Relaxed structures: P6/mmm TaB2(0001) on R-3c InF3(0001)

6 cells of TaB2(0001) on 2 of InF3(0001), with [1-100] along [11-20]; the film is strained by −4.8% and −4.8% in the plane and +4.8% along its normal. The learned potential PET-MAD placed the film on the substrate, for up to three pairs of terminations. DFT then relaxed up to 6 Å on each side of the interface, with the rest of the substrate held and the rest of the film rigid, and the same atoms of each slab alone.

The interface (48 B, 48 F, 16 In and 24 Ta atoms), relaxed in r2SCAN+rVV10:
136
Lattice="-2.5413 4.4017 0 -7.6241 -4.4017 0 0 0 44.8" pbc="T T F"
F -7.574 -0.059 6.634
F -2.084 1.088 6.735
F -2.796 3.577 6.74
F -6.876 -2.542 6.893
F -5.333 1.786 6.873
F -4.351 -0.766 7.049
In -8.661 -1.655 7.485
In -4.901 -2.673 7.64
In -2.245 -0.776 7.583
F -8.604 -0.086 8.986
F -0.878 1.467 9.145
F -3.448 3.019 9.133
F -5.869 -1.537 9.174
F -3.274 -0.027 9.279
F -6.116 1.396 9.251
In -5.061 -0.015 10.358
In -0.014 0.021 10.403
F -6.756 -2.97 11.605
F -4.277 -1.467 11.605
F -6.756 0.036 11.605
F -1.673 0.036 11.605
F -4.215 1.431 11.605
F -1.736 2.934 11.605
In -5.083 -2.934 12.84
In -2.541 1.467 12.84
F -5.951 -1.503 14.075
F -8.43 0 14.075
F -3.347 0 14.075
F -5.951 1.503 14.075
F -0.868 1.503 14.075
F -3.409 2.898 14.075
In -7.624 -1.467 15.31
In -2.541 -1.467 15.31
F -6.819 -2.934 16.546
F -9.297 -1.431 16.546
F -4.215 -1.431 16.546
F -6.756 -0.036 16.546
F -1.673 -0.036 16.546
F -4.277 1.467 16.546
In -5.083 0 17.781
In 0 0 17.781
F -5.888 -1.467 19.016
F -8.492 0.036 19.016
F -3.409 0.036 19.016
F -5.951 1.431 19.016
F -0.868 1.431 19.016
F -3.347 2.934 19.016
In -2.515 1.45 20.25
In -5.067 -2.903 20.283
F -7.005 -2.825 20.994
F -6.482 -0.096 20.983
F -1.807 2.949 21.524
F -4.038 -1.59 21.749
F -1.762 0.061 21.695
F -4.061 1.496 21.706
In -7.546 -1.27 22.37
F -7.876 0.837 22.671
In -4.872 2.919 22.929
In -5.855 -2.232 24.183
F -3.212 -0.236 24.44
F -5.654 1.435 24.401
F -0.862 1.168 24.538
F -3.387 2.761 24.472
F -8.651 -0.436 24.627
Ta -8.351 -3.115 26.437
Ta -5.836 1.282 26.449
Ta -8.362 -0.197 26.528
Ta -3.318 -0.204 26.486
Ta -3.297 2.737 26.51
Ta -5.822 -1.657 26.782
B -4.097 -1.649 28.244
B -4.957 -0.158 28.244
B -1.589 -0.183 28.172
B -4.121 1.289 28.188
B -2.431 1.275 28.174
B -4.965 2.749 28.185
B -1.597 2.741 28.203
B -2.441 4.206 28.204
B -6.684 -3.142 28.259
B -7.541 -1.657 28.26
B -6.67 -0.169 28.275
B -7.503 1.272 28.271
Ta -3.277 2.748 29.948
Ta -5.815 -1.651 29.961
Ta -8.373 -0.191 29.995
Ta -3.266 -0.178 29.97
Ta -5.796 1.296 30.007
Ta -0.745 1.277 29.98
B -6.664 -3.118 31.723
B -9.205 -1.651 31.723
B -7.511 -1.651 31.723
B -4.123 -1.651 31.723
B -10.053 -0.184 31.723
B -6.664 -0.184 31.723
B -4.97 -0.184 31.723
B -1.581 -0.184 31.723
B -7.511 1.284 31.723
B -4.123 1.284 31.723
B -2.428 1.284 31.723
B -4.97 2.751 31.723
Ta -8.358 -3.118 33.458
Ta -5.817 -1.651 33.458
Ta -8.358 -0.184 33.458
Ta -3.276 -0.184 33.458
Ta -5.817 1.284 33.458
Ta -3.276 2.751 33.458
B -6.664 -3.118 35.184
B -9.205 -1.651 35.184
B -7.512 -1.651 35.184
B -4.122 -1.651 35.184
B -10.053 -0.183 35.184
B -6.664 -0.183 35.184
B -4.971 -0.183 35.184
B -1.581 -0.183 35.184
B -7.512 1.284 35.184
B -4.122 1.284 35.184
B -2.429 1.284 35.184
B -4.971 2.751 35.184
Ta -8.357 -3.12 36.919
Ta -5.816 -1.653 36.919
Ta -8.357 -0.186 36.919
Ta -3.275 -0.186 36.919
Ta -5.816 1.282 36.919
Ta -3.275 2.749 36.919
B -6.662 -3.12 38.614
B -9.203 -1.653 38.614
B -7.509 -1.654 38.612
B -4.12 -1.653 38.614
B -10.05 -0.186 38.612
B -6.662 -0.186 38.614
B -4.968 -0.186 38.612
B -1.579 -0.185 38.614
B -7.509 1.281 38.612
B -4.12 1.282 38.614
B -2.426 1.281 38.612
B -4.968 2.748 38.612

The strained slab of P6/mmm TaB2(0001) alone (48 B and 24 Ta atoms), relaxed in r2SCAN+rVV10:
72
Lattice="-2.5413 4.4017 0 -7.6241 -4.4017 0 0 0 25.6" pbc="T T F"
Ta -8.068 -3.01 6.765
Ta -5.526 -1.543 6.765
Ta -8.068 -0.076 6.765
Ta -2.985 -0.076 6.765
Ta -5.526 1.391 6.765
Ta -2.985 2.858 6.765
B -6.373 -3.011 8.393
B -8.915 -1.543 8.393
B -7.221 -1.543 8.393
B -3.832 -1.544 8.393
B -9.762 -0.076 8.393
B -6.373 -0.076 8.393
B -4.679 -0.076 8.393
B -1.291 -0.076 8.393
B -7.22 1.391 8.393
B -3.832 1.391 8.393
B -2.138 1.391 8.393
B -4.679 2.858 8.393
Ta -8.068 -3.011 10.132
Ta -5.526 -1.543 10.132
Ta -8.068 -0.076 10.132
Ta -2.985 -0.076 10.132
Ta -5.526 1.391 10.132
Ta -2.985 2.858 10.132
B -6.373 -3.01 11.877
B -8.915 -1.543 11.877
B -7.221 -1.543 11.877
B -3.832 -1.543 11.877
B -9.762 -0.076 11.877
B -6.373 -0.076 11.877
B -4.679 -0.076 11.877
B -1.291 -0.076 11.877
B -7.221 1.391 11.877
B -3.832 1.391 11.877
B -2.138 1.391 11.877
B -4.679 2.859 11.877
Ta -8.068 -3.01 13.612
Ta -5.526 -1.543 13.612
Ta -8.068 -0.076 13.612
Ta -2.985 -0.076 13.612
Ta -5.526 1.391 13.612
Ta -2.985 2.859 13.612
B -6.373 -3.01 15.338
B -8.915 -1.543 15.338
B -7.221 -1.543 15.338
B -3.832 -1.543 15.338
B -9.763 -0.076 15.338
B -6.373 -0.076 15.338
B -4.68 -0.076 15.338
B -1.291 -0.076 15.338
B -7.221 1.392 15.338
B -3.832 1.391 15.338
B -2.139 1.392 15.338
B -4.68 2.859 15.338
Ta -8.067 -3.013 17.073
Ta -5.525 -1.545 17.073
Ta -8.067 -0.078 17.073
Ta -2.984 -0.078 17.073
Ta -5.525 1.389 17.073
Ta -2.984 2.856 17.073
B -6.371 -3.012 18.768
B -8.912 -1.545 18.768
B -7.218 -1.546 18.766
B -3.83 -1.545 18.768
B -9.76 -0.079 18.766
B -6.371 -0.078 18.768
B -4.677 -0.079 18.766
B -1.288 -0.078 18.768
B -7.218 1.389 18.766
B -3.83 1.389 18.768
B -2.136 1.389 18.766
B -4.677 2.856 18.766
